Relaxed surfaces of CoNi (R-3m)

Miller indices refer to the conventional cell with roughly a = 2.5 Å, c = 24.2 Å. A slab's termination, or an adsorbate's site, needn't be the most stable one. Unless it was free, the lattice is the bulk crystal's, which may come from another functional.

A (0001) slab (4 Co and 4 Ni atoms, net moment 9.5 μB), relaxed in RPBE:
8
Lattice="2.5101 0 0 -1.2551 2.1738 0 0 0 28.3857" pbc="T T F"
Ni 0 0 7.029
Co 1.255 0.725 9.058
Co 0 1.449 11.091
Ni 0 0 13.15
Ni 0 1.449 15.236
Co 0 0 17.295
Co 1.255 0.725 19.328
Ni 0 1.449 21.357

A (0001) slab with O added as an adsorbate (28 Co, 28 Ni and 1 O atoms, net moment 67.2 μB), relaxed in RPBE with the first 28 atoms held:
57
Lattice="-1.2551 6.5214 0 -6.2753 2.1738 0 0 0 28.3857" pbc="T T F"
Ni 0 0 5.779
Ni -3.765 2.174 5.779
Ni -1.255 2.174 5.779
Ni -5.02 4.348 5.779
Ni -2.51 4.348 5.779
Ni -6.275 6.521 5.779
Ni -3.765 6.521 5.779
Co -1.255 0.725 7.808
Co -5.02 2.898 7.808
Co -2.51 2.898 7.808
Co -6.275 5.072 7.808
Co -3.765 5.072 7.808
Co -1.255 5.072 7.808
Co -5.02 7.246 7.808
Co -2.51 1.449 9.841
Co -6.275 3.623 9.841
Co -3.765 3.623 9.841
Co -1.255 3.623 9.841
Co -5.02 5.797 9.841
Co -2.51 5.797 9.841
Co -6.275 7.971 9.841
Ni 0 0 11.9
Ni -3.765 2.174 11.9
Ni -1.255 2.174 11.9
Ni -5.02 4.348 11.9
Ni -2.51 4.348 11.9
Ni -6.275 6.521 11.9
Ni -3.765 6.521 11.9
Ni -2.51 1.449 13.981
Ni -6.275 3.623 13.979
Ni -3.766 3.623 13.979
Ni -1.255 3.623 13.98
Ni -5.02 5.797 13.979
Ni -2.51 5.796 13.98
Ni -6.276 7.971 13.98
Co -6.274 2.177 16.035
Co -3.769 2.174 16.038
Co -1.253 2.177 16.038
Co -5.02 4.348 16.036
Co -2.514 4.347 16.035
Co -6.273 6.519 16.035
Co -3.763 6.518 16.038
Co -1.257 0.731 18.062
Co -5.021 2.902 18.061
Co -2.514 2.894 18.062
Co -6.272 5.071 18.061
Co -3.768 5.07 18.061
Co -1.255 5.072 18.053
Co -5.014 7.245 18.062
Ni -2.51 1.449 20.065
Ni -1.301 3.64 20.066
Ni -2.472 5.828 20.066
Ni -6.267 7.922 20.066
Ni -6.287 3.609 20.183
Ni -3.747 3.619 20.183
Ni -5.026 5.814 20.183
O -5.02 4.348 21.324

A (0001) slab with O added as an adsorbate (28 Co, 28 Ni and 1 O atoms, net moment 67.4 μB), relaxed in RPBE with the first 28 atoms held:
57
Lattice="-1.2551 6.5214 0 -6.2753 2.1738 0 0 0 28.3857" pbc="T T F"
Ni 0 0 5.779
Ni -3.765 2.174 5.779
Ni -1.255 2.174 5.779
Ni -5.02 4.348 5.779
Ni -2.51 4.348 5.779
Ni -6.275 6.521 5.779
Ni -3.765 6.521 5.779
Co -1.255 0.725 7.808
Co -5.02 2.898 7.808
Co -2.51 2.898 7.808
Co -6.275 5.072 7.808
Co -3.765 5.072 7.808
Co -1.255 5.072 7.808
Co -5.02 7.246 7.808
Co -2.51 1.449 9.841
Co -6.275 3.623 9.841
Co -3.765 3.623 9.841
Co -1.255 3.623 9.841
Co -5.02 5.797 9.841
Co -2.51 5.797 9.841
Co -6.275 7.971 9.841
Ni 0 0 11.9
Ni -3.765 2.174 11.9
Ni -1.255 2.174 11.9
Ni -5.02 4.348 11.9
Ni -2.51 4.348 11.9
Ni -6.275 6.521 11.9
Ni -3.765 6.521 11.9
Ni -2.511 1.449 13.978
Ni -6.275 3.624 13.978
Ni -3.765 3.623 13.985
Ni -1.255 3.626 13.98
Ni -5.022 5.795 13.98
Ni -2.51 5.796 13.978
Ni -6.273 7.969 13.98
Co -6.273 2.174 16.029
Co -3.764 2.173 16.043
Co -1.256 2.176 16.029
Co -5.022 4.348 16.043
Co -2.509 4.349 16.043
Co -6.275 6.521 16.041
Co -3.767 6.519 16.029
Co -1.255 0.725 18.003
Co -5.039 2.905 18.076
Co -2.506 2.879 18.076
Co -6.283 5.059 18.076
Co -3.75 5.085 18.076
Co -1.263 5.086 18.076
Co -5.005 7.246 18.076
Ni -3.765 3.623 20.076
Ni -1.263 3.662 20.072
Ni -5.05 5.77 20.072
Ni -6.237 7.958 20.072
Ni -2.543 1.462 20.183
Ni -6.248 3.645 20.183
Ni -2.505 5.762 20.183
O -1.255 0.725 21.299
